Relaxed structures from a DFT study of Ta in place of Hf at the 180° domain wall on (010) in polar orthorhombic (Pca21) Hf0.5Zr0.5O2

They can include metastable forms and reference structures, such as a clean host or a free molecule. Learned potentials proposed many of the starting structures, and made any amorphous part.

The defect with the wall at one place (Hf27O112TaZr28, charge +1), relaxed in r2SCAN+rVV10:
168
Lattice="5.0629 5.2509 0 -5.0629 5.2509 0 0.001 0.0001 35.2089" pbc="T T T"
O -1.216 1.373 0.219
O -3.763 6.508 0.222
O 1.3 6.508 0.222
O -1.216 6.624 0.219
Hf 0.074 2.805 1.155
Zr -2.458 5.075 1.16
Zr 2.605 5.075 1.16
Hf 0.074 8.056 1.155
O -3.114 3.272 2.108
O 1.95 3.272 2.108
O -0.573 4.556 2.137
O -0.573 9.807 2.137
O -0.559 1.931 2.882
O -3.103 5.899 2.907
O 1.96 5.899 2.907
O -0.559 7.182 2.882
Zr -2.434 7.705 3.847
Zr 2.629 7.704 3.847
Hf 0.097 0.172 3.855
Hf 0.097 5.423 3.854
O -1.164 3.858 4.825
O -3.711 4.013 4.824
O 1.352 4.012 4.823
O -1.164 9.109 4.825
O -1.159 1.229 5.233
O -1.159 6.48 5.233
O -3.705 6.642 5.235
O 1.358 6.642 5.235
Hf 0.092 2.792 6.184
Zr -2.438 5.082 6.19
Zr 2.624 5.082 6.19
Hf 0.092 8.043 6.184
O -3.134 3.292 7.174
O 1.928 3.292 7.173
O -0.591 4.532 7.2
O -0.593 9.782 7.201
O -0.58 1.912 7.901
O -3.122 5.912 7.927
O 1.941 5.91 7.928
O -0.579 7.163 7.901
Hf 0.103 0.166 8.882
Hf 0.104 5.415 8.883
Zr -2.427 7.707 8.873
Zr 2.635 7.706 8.874
O -1.159 3.848 9.873
O -3.707 4.019 9.874
O 1.357 4.017 9.874
O -1.158 9.101 9.879
O -1.143 1.219 10.274
O -1.144 6.472 10.272
O -3.69 6.647 10.271
O 1.373 6.646 10.274
Hf 0.103 2.785 11.218
Zr -2.429 5.084 11.22
Zr 2.635 5.081 11.225
Hf 0.103 8.039 11.217
O -3.131 3.296 12.223
O 1.929 3.294 12.227
O -0.592 4.523 12.244
O -0.595 9.769 12.266
O -0.57 1.908 12.947
O -0.568 7.161 12.943
O -3.113 5.916 12.966
O 1.953 5.911 12.969
Hf 0.123 0.164 13.923
Hf 0.114 5.407 13.907
Zr -2.403 7.706 13.91
Zr 2.653 7.709 13.902
O -1.142 3.838 14.92
O -3.687 4.024 14.92
O 1.369 4.022 14.917
O -1.138 9.09 14.972
O -1.122 1.21 15.332
O -1.123 6.449 15.302
O 1.386 6.646 15.306
O -3.667 6.652 15.311
Hf 0.126 2.786 16.254
Zr -2.412 5.079 16.265
Zr 2.629 5.093 16.257
Hf 0.13 8.009 16.262
O -3.099 3.272 17.243
O 1.964 3.293 17.251
O -0.588 4.498 17.304
O -0.517 9.806 17.373
O -0.613 7.14 17.943
O -0.516 1.861 17.999
O -3.2 5.889 18.007
O 1.938 5.921 17.977
Zr 2.652 7.711 18.945
Ta 0.108 0.166 18.97
Hf 0.114 5.418 18.971
Zr -2.428 7.714 18.96
O -1.154 3.826 19.945
O 1.378 4.032 19.93
O -3.722 4.082 19.885
O -1.118 9.127 19.887
O -1.114 1.156 20.266
O -1.152 6.485 20.326
O -3.721 6.636 20.305
O 1.386 6.677 20.32
Hf 0.117 2.806 21.32
Zr -2.418 5.091 21.329
Zr 2.638 5.082 21.33
Hf 0.105 8.05 21.317
O -3.105 3.287 22.226
O 1.969 3.271 22.236
O -0.553 4.561 22.274
O -0.567 9.802 22.27
O -0.608 1.914 22.978
O -3.133 5.913 23.028
O 1.928 5.909 23.029
O -0.586 7.179 23.004
Hf 0.06 0.18 24.015
Hf 0.063 5.433 24.022
Zr -2.465 7.706 24.019
Zr 2.589 7.708 24.007
O 1.282 3.88 24.919
O -1.236 4.004 24.923
O 3.829 4.007 24.927
O 1.28 9.133 24.917
O -1.207 1.267 25.361
O 1.308 1.372 25.365
O -1.207 6.515 25.372
O 1.311 6.626 25.368
Hf 0.021 2.808 26.327
Zr -2.509 5.076 26.335
Zr 2.555 5.08 26.335
Hf 0.022 8.061 26.329
O -1.857 3.271 27.255
O -4.396 4.565 27.283
O 0.666 4.566 27.281
O -1.857 8.523 27.255
O 0.666 1.931 28.03
O 0.666 7.182 28.031
O -1.852 5.905 28.056
O 3.213 5.907 28.054
Hf 0.013 0.176 29.029
Hf 0.013 5.426 29.028
Zr -2.518 7.708 29.023
Zr 2.544 7.709 29.024
O 1.267 3.865 29.966
O -1.25 4.013 29.964
O 3.813 4.013 29.964
O 1.267 9.116 29.966
O -1.24 1.385 30.387
O -3.787 6.493 30.385
O 1.276 6.492 30.384
O -1.241 6.636 30.387
Hf 0.013 2.802 31.354
Zr -2.519 5.08 31.362
Zr 2.544 5.08 31.362
Hf 0.012 8.052 31.354
O -1.854 3.274 32.295
O -4.397 4.561 32.32
O 0.666 4.561 32.32
O -1.854 8.525 32.295
O 0.68 1.934 33.068
O -1.841 5.899 33.097
O 3.221 5.899 33.096
O 0.68 7.184 33.068
Zr -2.495 7.701 34.049
Zr 2.568 7.701 34.049
Hf 0.035 0.18 34.055
Hf 0.035 5.431 34.055
O -1.188 3.882 34.981
O -3.736 4 34.984
O 1.327 4 34.984
O -1.188 9.133 34.981
